Relaxed surfaces of MgAlGeN3 (Cc)

Miller indices refer to the conventional cell with roughly a = 9.7 Å, b = 5.5 Å, c = 5.1 Å, beta = 90.1°. A slab's termination, or an adsorbate's site, needn't be the most stable one. Unless it was free, the lattice is the bulk crystal's, which may come from another functional.

A (010) slab (8 Al, 8 Ge, 8 Mg and 24 N atoms), relaxed in r2SCAN:
48
Lattice="5.0636 0 0 0.0194 9.6242 0 0 0 23.7589" pbc="T T F"
N 1.875 1.747 7.228
N 1.887 7.883 7.219
Mg 0.022 4.822 7.379
Al 0.143 1.59 7.514
N 2.032 4.803 7.454
Ge 0.196 8.018 7.566
Mg 2.511 0.009 8.045
N 4.564 9.607 8.01
Ge 2.475 3.197 8.118
Al 2.52 6.414 8.15
N 4.407 6.564 8.248
N 4.379 3.065 8.259
N 1.863 3.058 9.955
Al 0.018 6.398 10.045
N 1.889 6.559 9.972
Mg 5.009 0.004 10.102
Ge 5.058 3.199 10.059
N 2.065 9.606 10.179
N 4.572 4.791 10.789
Mg 2.484 4.811 10.929
Ge 2.513 8.003 10.931
Al 2.521 1.602 10.96
N 4.406 1.759 11.022
N 4.402 7.861 11.048
N 1.874 1.759 12.737
N 1.87 7.861 12.711
Al 5.053 1.602 12.798
Mg 5.016 4.811 12.83
Ge 5.045 8.003 12.828
N 2.04 4.791 12.97
N 4.597 9.606 13.58
Mg 2.477 0.004 13.657
Ge 2.527 3.199 13.7
Al 2.55 6.398 13.714
N 4.395 3.058 13.804
N 4.421 6.559 13.786
N 1.847 3.065 15.5
N 1.875 6.564 15.511
Ge 5.007 3.197 15.641
Al 5.051 6.414 15.609
Mg 5.043 0.009 15.714
N 2.032 9.607 15.749
Al 2.675 1.59 16.244
Ge 2.728 8.018 16.192
N 4.564 4.803 16.305
Mg 2.553 4.822 16.38
N 4.407 1.747 16.531
N 4.419 7.883 16.54

A (010) slab (12 Al, 12 Ge, 12 Mg and 36 N atoms), relaxed in r2SCAN with the first 24 atoms held:
72
Lattice="5.0636 0 0 0.0194 9.6242 0 0 0 29.3131" pbc="T T F"
N 1.892 1.761 12.739
N 1.886 7.863 12.714
Al 0.012 1.6 12.778
Mg 5.03 4.818 12.809
Ge 5.066 8.006 12.807
N 2.065 4.796 12.98
N 4.606 9.608 13.556
Mg 2.489 0.006 13.727
Ge 2.525 3.194 13.729
N 4.409 3.051 13.822
Al 2.554 6.412 13.758
N 4.434 6.573 13.797
N 1.877 3.051 15.491
N 1.902 6.573 15.516
Mg 5.021 0.006 15.586
Ge 5.057 3.194 15.584
Al 0.022 6.412 15.555
N 2.074 9.608 15.758
N 4.597 4.796 16.333
Al 2.544 1.6 16.535
Mg 2.498 4.818 16.504
Ge 2.535 8.006 16.506
N 4.424 1.761 16.574
N 4.418 7.863 16.599
N 1.889 1.749 7.228
N 1.901 7.885 7.217
Mg 0.035 4.823 7.371
Al 0.156 1.593 7.509
N 2.045 4.805 7.453
Ge 0.209 8.02 7.561
Mg 2.524 0.011 8.046
N 4.577 9.609 8.005
Ge 2.489 3.199 8.119
Al 2.533 6.416 8.151
N 4.421 6.566 8.243
N 4.393 3.068 8.255
N 1.879 3.061 9.955
Al 0.034 6.399 10.036
N 1.904 6.56 9.972
Mg 5.022 0.007 10.094
Ge 0.012 3.202 10.052
N 2.079 9.608 10.178
N 4.586 4.793 10.783
Mg 2.497 4.814 10.94
Ge 2.523 8.005 10.937
Al 2.534 1.602 10.967
N 4.42 1.765 11.016
N 4.415 7.86 11.042
Al 5.065 1.602 18.346
N 1.888 1.765 18.297
N 1.884 7.86 18.271
Mg 5.029 4.814 18.373
Ge 5.055 8.005 18.376
N 2.054 4.793 18.53
N 4.61 9.608 19.135
Mg 2.49 0.007 19.219
Ge 2.543 3.202 19.261
Al 2.566 6.399 19.277
N 4.436 6.56 19.341
N 4.41 3.061 19.358
N 1.861 3.068 21.058
N 1.889 6.566 21.07
Ge 5.02 3.199 21.194
Al 5.064 6.416 21.162
Mg 5.056 0.011 21.267
N 2.045 9.609 21.308
Al 2.688 1.593 21.804
Ge 2.741 8.02 21.752
Mg 2.566 4.823 21.942
N 4.577 4.805 21.86
N 4.42 1.749 22.085
N 4.433 7.885 22.096
